Relaxed point defects in SbSiTe3 (R-3)

Each is one defect in a periodic cell, named by the atoms that it adds and removes. Nearby atoms may have rearranged, and its site needn't be the most stable one. Unless it was free, the lattice is the bulk crystal's, which may come from another functional.

One Si vacancy (Sb10Si9Te30, charge -2), relaxed in r2SCAN+rVV10:
49
Lattice="0 -8.3187 -7.2121 10.8063 -6.239 0 -3.6021 -10.3983 7.2121" pbc="T T T"
Te 1.232 -10.334 -5.651
Te 4.763 -12.461 -5.611
Te 8.386 -14.597 -5.538
Si 3.602 -10.392 -4.769
Si 7.179 -16.66 -4.737
Sb 3.54 -14.625 -3.589
Sb -0.008 -12.552 -3.626
Sb 7.144 -12.495 -3.598
Sb 0.017 -8.371 -3.602
Si 3.579 -10.423 -2.46
Si 7.195 -16.652 -2.427
Si 0.005 -4.162 -2.441
Te -1.082 -14.732 -1.95
Te 2.201 -16.66 -1.898
Te 9.582 -12.46 -1.673
Te 6.022 -6.188 -1.676
Te 6.022 -18.689 -1.577
Te 6.05 -14.56 -1.602
Te 2.37 -12.472 -1.613
Te -1.204 -10.4 -1.64
Te 5.98 -10.404 -1.641
Te 2.414 -8.35 -1.612
Te 9.655 -8.327 -1.604
Te 2.376 -4.222 -1.559
Te 4.824 -20.786 1.645
Te -2.413 -16.608 1.614
Te 4.751 -16.639 1.596
Te 1.198 -14.567 1.632
Te -2.38 -12.484 1.602
Te 4.774 -12.511 1.563
Te 8.357 -10.407 1.617
Te 4.793 -8.3 1.604
Te 1.224 -18.729 1.675
Te 8.608 -14.533 1.887
Te 1.076 -10.228 1.929
Te 1.083 -6.476 1.922
Si 3.604 -14.547 2.418
Si 7.227 -20.773 2.461
Sb 3.665 -18.695 3.604
Sb -0.016 -16.588 3.602
Sb 7.262 -16.566 3.574
Sb 7.232 -12.491 3.581
Sb 0 -12.401 3.615
Sb 3.565 -10.381 3.613
Si 0.003 -8.32 3.599
Si 3.627 -14.528 4.727
Te -1.093 -10.158 5.28
Te 6.015 -14.568 5.595
Te 2.443 -12.462 5.58

One Si vacancy (Sb10Si9Te30, charge -4), relaxed in r2SCAN+rVV10:
49
Lattice="0 -8.3187 -7.2121 10.8063 -6.239 0 -3.6021 -10.3983 7.2121" pbc="T T T"
Te 1.229 -10.304 -5.659
Te 4.793 -12.433 -5.618
Te 8.388 -14.621 -5.52
Si 3.595 -10.39 -4.79
Si 7.17 -16.676 -4.718
Sb 3.466 -14.688 -3.602
Sb -0.004 -12.679 -3.628
Sb 7.131 -12.514 -3.568
Sb 0.022 -8.413 -3.576
Si 3.564 -10.456 -2.48
Si 7.206 -16.633 -2.407
Si 0.009 -4.163 -2.421
Te 2.276 -16.673 -1.837
Te -1.137 -14.646 -1.846
Te 9.596 -12.468 -1.66
Te 5.96 -10.42 -1.65
Te 6.023 -6.17 -1.695
Te 6.032 -18.657 -1.565
Te 6.056 -14.546 -1.597
Te 2.369 -12.52 -1.639
Te -1.19 -10.353 -1.625
Te 2.411 -8.391 -1.601
Te 9.617 -8.357 -1.598
Te 2.376 -4.242 -1.557
Te -2.413 -16.567 1.602
Te 4.747 -16.65 1.594
Te 1.186 -14.615 1.621
Te 4.761 -12.543 1.551
Te -2.376 -12.441 1.622
Te 8.337 -10.429 1.629
Te 4.792 -8.306 1.581
Te 4.844 -20.775 1.655
Te 1.212 -18.721 1.665
Te 8.53 -14.524 1.819
Te 1.128 -10.303 1.831
Te 1.136 -6.38 1.814
Si 3.593 -14.566 2.403
Si 7.242 -20.74 2.48
Sb 3.679 -18.679 3.571
Sb -0.022 -16.545 3.58
Sb 7.341 -16.505 3.589
Sb 7.273 -12.509 3.602
Sb -0.003 -12.276 3.61
Sb 3.525 -10.366 3.591
Si -0.001 -8.313 3.599
Si 3.635 -14.513 4.714
Te -1.134 -10.252 5.383
Te 6.016 -14.567 5.621
Te 2.462 -12.438 5.569

One Si vacancy (Sb10Si9Te30, charge -3, atomic moments summing to 0.6 μB), relaxed in r2SCAN+rVV10:
49
Lattice="0 -8.3187 -7.2121 10.8063 -6.239 0 -3.6021 -10.3983 7.2121" pbc="T T T"
Te 1.232 -10.315 -5.668
Te 4.777 -12.445 -5.62
Te 8.385 -14.616 -5.532
Si 3.597 -10.389 -4.786
Si 7.171 -16.674 -4.732
Sb 3.509 -14.654 -3.607
Sb -0.001 -12.619 -3.639
Sb 7.137 -12.507 -3.587
Sb 0.016 -8.395 -3.596
Si 3.569 -10.441 -2.476
Si 7.2 -16.643 -2.422
Si 0.005 -4.164 -2.428
Te 2.239 -16.659 -1.883
Te -1.105 -14.686 -1.903
Te 9.587 -12.469 -1.673
Te 5.97 -10.418 -1.654
Te 6.022 -6.177 -1.683
Te 6.03 -18.671 -1.569
Te 6.05 -14.555 -1.606
Te 2.372 -12.502 -1.634
Te -1.196 -10.378 -1.642
Te 2.408 -8.377 -1.607
Te 9.634 -8.345 -1.596
Te 2.373 -4.231 -1.55
Te -2.413 -16.577 1.607
Te 4.753 -16.642 1.604
Te 1.193 -14.587 1.64
Te -2.377 -12.457 1.618
Te 4.764 -12.528 1.558
Te 8.343 -10.427 1.621
Te 4.791 -8.309 1.583
Te 4.832 -20.774 1.654
Te 1.219 -18.721 1.673
Te 8.566 -14.531 1.86
Te 1.101 -10.267 1.889
Te 1.11 -6.441 1.866
Si 3.601 -14.556 2.419
Si 7.234 -20.752 2.474
Sb 3.672 -18.687 3.589
Sb -0.02 -16.562 3.596
Sb 7.304 -16.535 3.593
Sb 7.251 -12.5 3.595
Sb -0.003 -12.334 3.625
Sb 3.549 -10.377 3.6
Si -0.003 -8.318 3.6
Si 3.634 -14.517 4.729
Te -1.111 -10.199 5.343
Te 6.017 -14.566 5.62
Te 2.457 -12.443 5.579

One Te vacancy (Sb10Si10Te29, charge +2), relaxed in r2SCAN+rVV10:
49
Lattice="0 -8.3187 -7.2121 10.8063 -6.239 0 -3.6021 -10.3983 7.2121" pbc="T T T"
Te 8.4 -14.546 -5.581
Te 4.81 -12.497 -5.569
Te 1.143 -10.538 -5.513
Si 7.191 -16.619 -4.806
Si 3.603 -10.442 -4.727
Sb -0.028 -12.442 -3.684
Sb 3.603 -14.546 -3.635
Sb 7.199 -12.475 -3.602
Sb -0.025 -8.259 -3.588
Sb 7.222 -8.344 -3.589
Sb 3.598 -6.288 -3.548
Si 7.203 -16.633 -2.497
Si 0.037 -4.14 -2.485
Si 3.603 -10.404 -2.422
Te 6.044 -18.731 -1.695
Te 2.346 -12.453 -1.689
Te 9.648 -12.449 -1.657
Te -1.193 -10.4 -1.685
Te 9.637 -8.299 -1.689
Te 2.321 -16.617 -1.634
Te 6.008 -14.568 -1.646
Te 6.009 -10.42 -1.602
Te 2.416 -8.317 -1.614
Te 6.038 -6.257 -1.589
Te 2.443 -4.143 -1.635
Te 8.398 -14.572 1.506
Te 8.369 -10.356 1.518
Te 4.831 -20.777 1.622
Te 1.139 -18.755 1.645
Te -2.355 -16.643 1.617
Te 4.747 -16.641 1.608
Te -2.309 -12.533 1.6
Te 4.768 -8.344 1.65
Te 1.209 -6.261 1.594
Te 1.23 -14.499 1.693
Te 1.2 -10.369 1.691
Te 4.9 -12.485 1.77
Si 7.244 -20.803 2.421
Si -0.039 -8.272 2.441
Si 3.624 -14.577 2.538
Sb 7.201 -16.654 3.502
Sb 7.226 -12.482 3.489
Sb 0.039 -12.494 3.652
Sb 3.58 -10.312 3.725
Si -0.084 -8.255 4.782
Si 3.631 -14.578 4.859
Te 6.071 -14.56 5.538
Te -1.223 -10.343 5.511
Te 2.425 -12.488 5.636

One Te vacancy (Sb10Si10Te29, charge -2), relaxed in r2SCAN+rVV10:
49
Lattice="0 -8.3187 -7.2121 10.8063 -6.239 0 -3.6021 -10.3983 7.2121" pbc="T T T"
Te 1.223 -10.382 -5.671
Te 8.39 -14.575 -5.623
Te 4.78 -12.448 -5.62
Si 7.106 -16.568 -4.812
Si 3.583 -10.387 -4.807
Sb 0.068 -8.419 -3.721
Sb 3.479 -14.557 -3.61
Sb -0.43 -12.716 -3.632
Sb 7.175 -12.48 -3.617
Si 7.162 -16.585 -2.502
Si 3.521 -10.486 -2.501
Si 0.023 -4.187 -2.45
Si -0.126 -16.306 -2.124
Te 6.069 -18.676 -1.668
Te 2.429 -16.679 -1.736
Te 5.995 -14.527 -1.65
Te 2.259 -12.522 -1.721
Te 9.616 -12.486 -1.686
Te 5.933 -10.458 -1.681
Te -1.241 -10.412 -1.744
Te 6.053 -6.214 -1.674
Te 2.364 -8.418 -1.643
Te 9.655 -8.353 -1.621
Te 2.405 -4.214 -1.575
Te 8.265 -10.351 1.503
Te 4.74 -8.297 1.53
Te 4.866 -20.792 1.633
Te -2.352 -16.594 1.572
Te 4.794 -12.571 1.574
Te -2.339 -12.492 1.619
Te 1.238 -18.724 1.663
Te 4.85 -16.675 1.66
Te 1.227 -14.636 1.689
Te 8.47 -14.506 1.73
Te 1.112 -6.311 1.679
Te 1.15 -10.385 1.777
Si 3.645 -14.586 2.436
Si 7.271 -20.78 2.453
Si 0.005 -8.325 2.779
Sb 3.636 -10.47 3.539
Sb 3.679 -18.719 3.601
Sb 0.028 -16.623 3.601
Sb 7.264 -16.51 3.665
Sb 0.008 -12.438 3.656
Sb 7.657 -12.21 3.699
Si 3.712 -14.566 4.745
Te -1.125 -10.345 5.537
Te 6.088 -14.555 5.636
Te 2.512 -12.482 5.556

One Te vacancy (Sb10Si10Te29, charge -4), loosely relaxed in r2SCAN+rVV10:
49
Lattice="0 -8.3187 -7.2121 10.8063 -6.239 0 -3.6021 -10.3983 7.2121" pbc="T T T"
Te 4.753 -12.453 -5.695
Te 8.367 -14.633 -5.635
Te 1.16 -10.505 -5.627
Si 3.538 -10.408 -4.858
Sb 7.173 -12.483 -3.706
Sb 0.021 -8.576 -3.712
Sb 3.506 -14.56 -3.556
Sb -0.201 -13.366 -3.218
Si 7.238 -16.606 -2.522
Si 3.596 -10.445 -2.544
Si -0.044 -4.211 -2.504
Si -0.173 -15.807 -1.977
Te 6.009 -10.353 -1.81
Te 6.02 -6.209 -1.77
Te 2.371 -16.542 -1.704
Te 6.038 -14.513 -1.734
Te 9.569 -12.505 -1.739
Te -1.204 -10.371 -1.683
Te 2.386 -8.39 -1.715
Te 9.577 -8.381 -1.687
Te 6.138 -18.649 -1.616
Te 2.334 -4.304 -1.606
Te 2.517 -12.45 -1.535
Te 8.228 -10.356 1.391
Te 4.859 -20.756 1.54
Te -2.391 -16.59 1.501
Te 1.167 -18.734 1.551
Te 4.858 -16.562 1.579
Te 1.237 -14.578 1.632
Te 4.789 -12.448 1.627
Te 4.7 -8.265 1.6
Te -2.321 -12.483 1.653
Te 1.079 -6.339 1.734
Te 8.505 -14.52 1.788
Te 1.115 -10.355 1.94
Si 7.252 -20.786 2.4
Si 3.642 -14.515 2.408
Si 7.12 -8.353 2.377
Si -0.02 -8.308 3.019
Sb 3.658 -18.661 3.466
Sb -0.032 -16.616 3.467
Sb 7.707 -12.24 3.556
Sb 3.642 -10.431 3.616
Sb 7.317 -16.533 3.743
Sb -0.066 -12.477 3.772
Si 3.715 -14.559 4.722
Te -1.16 -10.437 5.474
Te 2.525 -12.493 5.601
Te 6.08 -14.566 5.653

One Te vacancy (Sb10Si10Te29, charge +1, atomic moments summing to 0.6 μB), relaxed in r2SCAN+rVV10:
49
Lattice="0 -8.3187 -7.2121 10.8063 -6.239 0 -3.6021 -10.3983 7.2121" pbc="T T T"
Te 8.404 -14.553 -5.577
Te 4.806 -12.488 -5.587
Te 1.151 -10.529 -5.538
Si 3.609 -10.437 -4.741
Sb -0.027 -12.459 -3.719
Sb 3.571 -14.573 -3.635
Sb 7.176 -12.488 -3.606
Sb -0.013 -8.275 -3.589
Sb 7.242 -8.342 -3.594
Sb 3.617 -6.249 -3.559
Si 7.196 -16.64 -2.504
Si 0.041 -4.152 -2.472
Si 3.589 -10.416 -2.433
Si -0.216 -16.34 -2.34
Te 6.04 -18.722 -1.684
Te 2.291 -16.595 -1.689
Te 2.33 -12.47 -1.71
Te 9.638 -12.463 -1.669
Te -1.197 -10.403 -1.702
Te 9.644 -8.314 -1.673
Te 6.005 -14.577 -1.65
Te 5.989 -10.441 -1.602
Te 2.412 -8.331 -1.615
Te 6.054 -6.247 -1.603
Te 2.433 -4.15 -1.612
Te 8.414 -14.585 1.544
Te 8.356 -10.364 1.51
Te 4.839 -20.792 1.631
Te 1.149 -18.747 1.646
Te 4.769 -16.688 1.613
Te -2.338 -16.63 1.613
Te -2.309 -12.532 1.601
Te 4.766 -8.331 1.622
Te 1.202 -6.287 1.591
Te 1.263 -14.546 1.693
Te 4.915 -12.532 1.749
Te 1.184 -10.366 1.722
Si 7.253 -20.803 2.432
Si 7.182 -8.306 2.399
Si 3.65 -14.615 2.52
Si -0.033 -8.282 2.558
Sb 7.24 -16.651 3.523
Sb 7.224 -12.503 3.504
Sb 0.042 -12.437 3.653
Sb 3.554 -10.307 3.71
Si 3.651 -14.571 4.833
Te 6.087 -14.56 5.547
Te -1.199 -10.312 5.491
Te 2.449 -12.482 5.628

One Te vacancy (Sb10Si10Te29, charge -3, atomic moments summing to 0.5 μB), relaxed in r2SCAN+rVV10:
49
Lattice="0 -8.3187 -7.2121 10.8063 -6.239 0 -3.6021 -10.3983 7.2121" pbc="T T T"
Te 4.737 -12.451 -5.665
Te 1.18 -10.476 -5.674
Te 8.374 -14.65 -5.632
Si 3.553 -10.355 -4.896
Sb 0.024 -8.555 -3.772
Sb 7.204 -12.515 -3.657
Sb 3.404 -14.398 -3.647
Si 3.596 -10.41 -2.59
Si -0.018 -4.175 -2.557
Si 7.284 -16.506 -2.496
Si 0.015 -16.542 -2.374
Te 2.344 -12.393 -1.764
Te -1.122 -10.389 -1.791
Te 6.015 -10.36 -1.802
Te 2.417 -8.336 -1.765
Te 5.977 -6.19 -1.781
Te 2.456 -16.567 -1.654
Te 6.043 -14.451 -1.7
Te 9.612 -12.465 -1.749
Te 9.603 -8.354 -1.696
Te 2.376 -4.187 -1.71
Te 6.108 -18.569 -1.631
Sb -1.015 -14.34 -1.526
Te -2.371 -16.488 1.392
Te 4.845 -20.716 1.525
Te 1.214 -18.694 1.546
Te 4.868 -16.513 1.605
Te 1.257 -14.5 1.609
Te -2.372 -12.367 1.646
Te 4.858 -12.422 1.642
Te 4.793 -8.308 1.588
Te 8.467 -14.473 1.736
Te 1.232 -10.358 1.671
Te 1.113 -6.177 1.698
Te 8.511 -10.394 1.751
Si 7.247 -20.721 2.345
Si 3.672 -14.446 2.429
Si 7.189 -8.397 2.42
Si 0.068 -8.265 2.531
Sb 3.637 -18.715 3.5
Sb -0.044 -16.591 3.466
Sb 3.719 -10.351 3.523
Sb 7.22 -16.508 3.646
Sb 0.067 -12.416 3.593
Sb 7.55 -12.29 3.794
Si 3.649 -14.532 4.729
Te 2.476 -12.462 5.559
Te -1.141 -10.36 5.565
Te 6.002 -14.583 5.677

One interstitial Sb atom (Sb11Si10Te30, charge +1), loosely relaxed in r2SCAN+rVV10:
51
Lattice="0 -8.3187 -7.2121 10.8063 -6.239 0 -3.6021 -10.3983 7.2121" pbc="T T T"
Te 1.451 -9.563 -5.834
Te 8.411 -14.55 -5.574
Te 4.639 -12.488 -5.637
Si 3.639 -10.338 -4.808
Si 7.214 -16.587 -4.737
Sb 7.114 -12.425 -3.703
Sb 3.701 -14.66 -3.499
Sb 0.04 -12.7 -3.473
Sb -0.06 -8.199 -3.495
Si 3.551 -10.346 -2.501
Si -0.057 -4.093 -2.516
Si 7.265 -16.675 -2.431
Te 2.419 -12.442 -1.669
Te 9.47 -12.357 -1.693
Te 5.951 -10.383 -1.695
Te 5.976 -6.237 -1.684
Te 2.334 -4.214 -1.658
Te 6.035 -18.736 -1.623
Te 2.451 -16.721 -1.589
Te 6.11 -14.572 -1.602
Te -1.14 -10.481 -1.635
Te 2.423 -8.257 -1.642
Te 9.601 -8.255 -1.645
Te -1.257 -14.838 -1.363
Sb 0.177 -3.723 0.886
Te 1.223 -14.604 1.48
Te -2.43 -12.455 1.54
Te 4.722 -20.764 1.555
Te 1.274 -18.682 1.63
Te 4.789 -16.655 1.559
Te 8.441 -14.561 1.627
Te 1.224 -10.5 1.638
Te 8.175 -10.434 1.571
Te -2.531 -16.588 1.694
Te 4.881 -12.536 1.715
Te 4.819 -8.306 1.667
Te 1.313 -6.512 1.767
Si 7.117 -20.698 2.394
Si 3.597 -14.589 2.385
Si -0.008 -8.489 2.535
Sb 7.199 -16.664 3.486
Sb -0.02 -16.618 3.532
Sb 0.031 -12.54 3.479
Sb 3.596 -18.679 3.562
Sb 3.638 -10.472 3.631
Sb 7.245 -12.628 3.793
Si 3.575 -14.594 4.689
Si 0.031 -8.424 4.834
Te -1.168 -10.546 5.397
Te 2.389 -12.521 5.513
Te 5.987 -14.612 5.559

One interstitial Sb atom (Sb11Si10Te30, charge +3), relaxed in r2SCAN+rVV10:
51
Lattice="0 -8.3187 -7.2121 10.8063 -6.239 0 -3.6021 -10.3983 7.2121" pbc="T T T"
Te 4.851 -12.453 -5.575
Te 1.196 -10.383 -5.574
Te 8.393 -14.566 -5.474
Si 7.209 -16.666 -4.745
Si 3.588 -10.429 -4.743
Sb 3.626 -14.447 -3.781
Sb -0.015 -12.466 -3.626
Sb 0.014 -8.329 -3.551
Sb 7.183 -12.583 -3.396
Sb 3.512 -6.138 -3.449
Sb 7.197 -8.315 -3.319
Si 7.219 -16.606 -2.435
Si 3.598 -10.368 -2.433
Si -0.032 -4.16 -2.407
Te 6.07 -18.763 -1.726
Te 2.432 -16.552 -1.738
Te -1.193 -14.58 -1.671
Te 2.412 -12.466 -1.706
Te 5.958 -14.581 -1.604
Te 9.641 -12.493 -1.56
Te -1.195 -10.414 -1.604
Te 2.411 -8.303 -1.573
Te 2.389 -4.082 -1.63
Te 5.991 -10.406 -1.527
Te 9.62 -8.327 -1.496
Te 6.017 -6.173 -1.547
Sb 3.598 -18.718 0.022
Te 1.184 -10.391 1.533
Te 1.155 -14.603 1.596
Te 4.797 -12.545 1.593
Te -2.496 -12.449 1.604
Te 8.394 -10.414 1.607
Te 4.816 -8.309 1.566
Te 1.171 -6.222 1.598
Te -2.402 -16.611 1.711
Te 8.422 -14.634 1.67
Te 4.777 -20.882 1.775
Te 1.128 -18.669 1.759
Te 4.904 -16.588 1.808
Si 0.038 -8.316 2.445
Si 7.224 -20.767 2.491
Si 3.534 -14.543 2.471
Sb -0.074 -12.481 3.379
Sb 3.616 -10.399 3.361
Sb 7.298 -12.576 3.494
Sb 7.284 -16.633 3.863
Si 3.677 -14.575 4.784
Si -0.015 -8.345 4.759
Te 2.303 -12.528 5.439
Te -1.101 -10.428 5.639
Te 6.058 -14.515 5.654

One interstitial Sb atom (Sb11Si10Te30, charge -1), relaxed in r2SCAN+rVV10:
51
Lattice="0 -8.3187 -7.2121 10.8063 -6.239 0 -3.6021 -10.3983 7.2121" pbc="T T T"
Te 4.836 -12.395 -5.677
Te 1.287 -10.225 -5.729
Te 8.431 -14.605 -5.629
Si 3.656 -10.295 -4.882
Sb 3.608 -14.568 -3.791
Sb 7.24 -12.478 -3.682
Sb 0.013 -12.549 -3.632
Sb 0.043 -8.399 -3.622
Sb 3.626 -6.274 -3.471
Si 7.147 -16.632 -2.629
Si 3.708 -10.355 -2.58
Si 0.029 -4.222 -2.319
Te 5.628 -18.542 -1.974
Te 2.513 -16.778 -1.928
Te 6.018 -14.544 -1.785
Te 2.526 -12.438 -1.838
Te -1.296 -10.492 -1.696
Te 6.072 -10.433 -1.692
Te 9.598 -12.54 -1.628
Te 2.401 -8.428 -1.614
Te 6.06 -6.257 -1.594
Te 9.659 -8.373 -1.524
Te 2.444 -4.221 -1.462
Sb -0.03 -14.456 -1.387
Te 8.16 -20.244 -0.883
Te 4.7 -12.6 1.385
Te 4.784 -8.316 1.383
Te 0.956 -10.531 1.461
Te 1.128 -6.321 1.548
Te 4.942 -20.722 1.634
Te 8.303 -10.526 1.647
Te 1.318 -18.619 1.66
Te 4.866 -16.645 1.686
Te 8.289 -14.57 1.668
Te -2.364 -16.666 1.768
Te 1.191 -14.572 1.898
Te -2.264 -12.48 1.978
Si -0.091 -8.399 2.332
Si 7.186 -8.361 2.289
Si 3.648 -14.578 2.503
Si 7.291 -20.812 2.595
Sb 3.482 -10.385 3.182
Sb 3.718 -18.718 3.62
Sb 6.98 -12.448 3.72
Sb 7.237 -16.608 3.751
Sb 0.059 -12.499 3.901
Si 0.06 -8.377 4.63
Si 3.621 -14.577 4.811
Te 2.606 -12.421 5.618
Te 5.973 -14.622 5.681
Te -1.163 -10.288 5.692

One interstitial Sb atom (Sb11Si10Te30, charge -3), loosely relaxed in r2SCAN+rVV10:
51
Lattice="0 -8.3187 -7.2121 10.8063 -6.239 0 -3.6021 -10.3983 7.2121" pbc="T T T"
Te 4.914 -11.898 -6.295
Te 1.083 -10.324 -5.736
Te 8.325 -14.559 -5.583
Si 3.46 -10.422 -4.854
Sb 3.502 -13.268 -3.872
Sb 0.094 -12.53 -3.896
Sb -0.162 -8.208 -3.674
Sb 6.443 -12.728 -3.529
Sb 3.498 -6.113 -3.513
Sb 3.624 -16.039 -3.093
Si 7.218 -16.637 -2.461
Si 3.482 -10.349 -2.481
Si -0.098 -4.102 -2.502
Si -0.018 -16.582 -2.414
Te 9.425 -12.409 -1.857
Te -1.116 -10.442 -1.866
Te -1.117 -14.411 -1.681
Te 5.91 -10.466 -1.73
Te 2.371 -8.218 -1.659
Te 6.091 -18.691 -1.558
Te 9.455 -8.383 -1.558
Te 6.002 -6.088 -1.642
Te 2.282 -3.989 -1.615
Te 2.375 -12.324 -1.341
Te 6.411 -14.614 -1.231
Te 2.071 -16.796 -0.856
Te 4.936 -8.313 1.21
Te 0.852 -6.273 1.234
Te 4.964 -12.641 1.531
Te 4.711 -16.659 1.591
Te -2.451 -16.446 1.603
Te -2.403 -12.319 1.61
Te 4.73 -20.755 1.664
Te 1.158 -14.376 1.729
Te 8.392 -10.437 1.689
Te 1.33 -10.308 1.693
Te 0.985 -18.599 1.851
Te 8.66 -14.589 2.072
Si 7.14 -20.62 2.41
Si 3.596 -14.567 2.431
Si 7.152 -8.308 2.408
Si 1.319 -8.069 2.891
Sb 3.895 -10.62 3.294
Sb 3.618 -18.765 3.569
Sb 7.194 -16.51 3.589
Sb -0.006 -12.347 3.64
Sb 7.372 -12.556 3.69
Si 3.66 -14.497 4.734
Te 2.583 -12.276 5.369
Te -1.293 -10.27 5.593
Te 6.006 -14.53 5.695

One interstitial Sb atom (Sb11Si10Te30, charge +2, atomic moments summing to 0.5 μB), relaxed in r2SCAN+rVV10:
51
Lattice="0 -8.3187 -7.2121 10.8063 -6.239 0 -3.6021 -10.3983 7.2121" pbc="T T T"
Te 4.883 -12.403 -5.581
Te 1.209 -10.366 -5.565
Te 8.396 -14.561 -5.457
Si 7.195 -16.658 -4.743
Si 3.612 -10.4 -4.75
Sb 3.624 -14.475 -3.789
Sb -0.019 -12.472 -3.636
Sb 0.02 -8.328 -3.539
Sb 7.184 -12.553 -3.39
Sb 3.546 -6.143 -3.419
Sb 7.233 -8.304 -3.326
Si 7.19 -16.63 -2.43
Si 3.612 -10.376 -2.436
Si 0.015 -4.159 -2.359
Te 2.401 -16.529 -1.816
Te 6.038 -18.787 -1.725
Te -1.231 -14.579 -1.71
Te 2.414 -12.475 -1.722
Te 5.924 -14.623 -1.597
Te -1.214 -10.434 -1.613
Te 2.418 -8.323 -1.558
Te 2.428 -4.104 -1.556
Te 9.648 -12.484 -1.545
Te 5.997 -10.409 -1.512
Te 9.665 -8.299 -1.5
Te 6.051 -6.164 -1.517
Sb 3.602 -18.715 0.019
Te 1.149 -10.416 1.538
Te 4.808 -8.306 1.55
Te 1.154 -14.624 1.615
Te 8.381 -14.607 1.595
Te 4.76 -12.557 1.564
Te -2.549 -12.457 1.592
Te 8.389 -10.394 1.593
Te 1.16 -6.231 1.58
Te -2.366 -16.616 1.749
Te 4.804 -20.903 1.847
Te 1.166 -18.641 1.758
Te 4.929 -16.61 1.877
Si -0.012 -8.317 2.393
Si 7.245 -20.781 2.544
Si 3.538 -14.56 2.478
Sb -0.065 -12.486 3.432
Sb 3.579 -10.41 3.367
Sb 7.261 -12.572 3.463
Sb 7.276 -16.629 3.813
Si -0.038 -8.334 4.702
Si 3.674 -14.56 4.782
Te 2.282 -12.507 5.375
Te 6.06 -14.496 5.64
Te -1.046 -10.421 5.654

One interstitial Sb atom (Sb11Si10Te30, charge -2, atomic moments summing to 0.6 μB), loosely relaxed in r2SCAN+rVV10:
51
Lattice="0 -8.3187 -7.2121 10.8063 -6.239 0 -3.6021 -10.3983 7.2121" pbc="T T T"
Te 4.861 -11.794 -6.349
Te 1.031 -10.331 -5.628
Te 8.302 -14.524 -5.545
Si 3.445 -10.317 -4.886
Sb 3.677 -13.442 -4.086
Sb -0.082 -12.412 -3.672
Sb -0.16 -8.158 -3.62
Sb 6.546 -12.73 -3.547
Sb 3.498 -6.093 -3.477
Sb 3.647 -16.141 -3.091
Si 7.15 -16.647 -2.481
Si 3.494 -10.339 -2.538
Si -0.084 -4.081 -2.475
Si 0.05 -16.604 -2.284
Te 9.473 -12.372 -1.758
Te -1.204 -10.367 -1.767
Te -1.211 -14.484 -1.654
Te 5.891 -10.466 -1.714
Te 6.091 -18.731 -1.586
Te 2.33 -12.417 -1.632
Te 2.351 -8.253 -1.643
Te 9.472 -8.312 -1.621
Te 6.006 -6.08 -1.631
Te 2.282 -3.962 -1.565
Te 6.344 -14.589 -1.281
Te 2.144 -16.758 -0.785
Te 4.89 -8.257 1.199
Te 4.912 -12.691 1.43
Te 1.014 -6.163 1.459
Te 4.76 -16.687 1.59
Te -2.468 -16.478 1.647
Te -2.384 -12.363 1.601
Te 4.728 -20.763 1.678
Te 1.154 -14.397 1.747
Te 8.352 -10.403 1.655
Te 1.321 -10.349 1.683
Te 0.964 -18.517 1.825
Te 8.7 -14.569 1.968
Si 7.138 -20.638 2.435
Si 3.6 -14.601 2.41
Si 7.114 -8.29 2.389
Si 1.298 -8.142 2.956
Sb 3.912 -10.665 3.263
Sb 7.251 -16.515 3.534
Sb 3.622 -18.758 3.569
Sb 7.36 -12.595 3.595
Sb 0.007 -12.361 3.655
Si 3.678 -14.51 4.713
Te 2.608 -12.279 5.36
Te 6.031 -14.553 5.641
Te -1.286 -10.288 5.603

One interstitial Sb atom (Sb11Si10Te30, charge -4, atomic moments summing to 0.6 μB), loosely relaxed in r2SCAN+rVV10:
51
Lattice="0 -8.3187 -7.2121 10.8063 -6.239 0 -3.6021 -10.3983 7.2121" pbc="T T T"
Te 4.995 -11.91 -6.398
Te 8.378 -14.539 -5.56
Te 1.119 -10.36 -5.646
Si 7.186 -16.598 -4.805
Si 3.48 -10.622 -4.753
Sb 3.681 -13.299 -4.122
Sb 0.059 -12.499 -3.751
Sb 7.202 -8.373 -3.64
Sb -0.114 -8.185 -3.627
Sb 6.471 -12.713 -3.502
Sb 3.531 -6.145 -3.505
Sb 3.508 -16.059 -2.914
Si 7.253 -16.609 -2.47
Si -0.052 -4.08 -2.49
Si 3.452 -10.375 -2.409
Te 9.481 -12.38 -1.824
Te -1.101 -10.401 -1.799
Te -1.256 -14.442 -1.709
Te 5.894 -10.466 -1.666
Te 6.037 -6.072 -1.684
Te 6.125 -18.665 -1.576
Te 9.494 -8.362 -1.556
Te 2.384 -8.216 -1.588
Te 2.33 -3.979 -1.616
Te 2.328 -12.421 -1.428
Te 6.426 -14.597 -1.233
Te 1.871 -16.871 -0.792
Te 4.9 -12.677 1.347
Te 4.946 -8.243 1.267
Te 0.867 -6.227 1.317
Te 4.646 -16.699 1.552
Te -2.446 -16.459 1.623
Te -2.377 -12.32 1.598
Te 4.765 -20.755 1.663
Te 1.13 -14.386 1.73
Te 8.392 -10.413 1.67
Te 1.367 -10.269 1.69
Te 0.98 -18.721 1.954
Te 8.656 -14.604 2.066
Si 7.166 -20.61 2.42
Si 3.593 -14.551 2.355
Si 1.295 -8.061 2.94
Sb 3.976 -10.455 3.295
Sb 7.278 -12.536 3.548
Sb 7.157 -16.533 3.555
Sb 0.057 -12.323 3.621
Si 3.653 -14.45 4.661
Si -0.157 -8.281 4.751
Te 2.615 -12.213 5.323
Te 5.988 -14.512 5.625
Te -1.38 -10.302 5.57
